Relaxed structures: K4SrSe2F2

The amount of Sb in K4SrSe2F2 was varied, by putting it in place of one Se atom (4-fold site) in cells of 36 and 18 atoms. In each cell the atoms and the lattice relaxed.

Sb substituting for Se (4-fold site) in K4SrSe2F2 (P4/mmm), 12.5% Sb, spin-polarized, relaxed in PBE+D3(BJ) (VASP) (doubtful):
{"group": "I4/mmm", "cell": {"a": 9.531, "c": 28.21}, "sites": [["F", "4e", 0, 0, 0.1456], ["F", "4e", 0, 0, 0.3534], ["F", "8g", 0, 0.5, 0.1485], ["K", "16n", 0, 0.2496, 0.1767], ["K", "16n", 0, 0.2498, 0.3226], ["Sb", "2a", 0, 0, 0], ["Se", "2b", 0, 0, 0.5], ["Se", "4c", 0, 0.5, 0], ["Se", "8f", 0.25, 0.25, 0.25], ["Sr", "8h", 0.2405, 0.2405, 0.5]]}
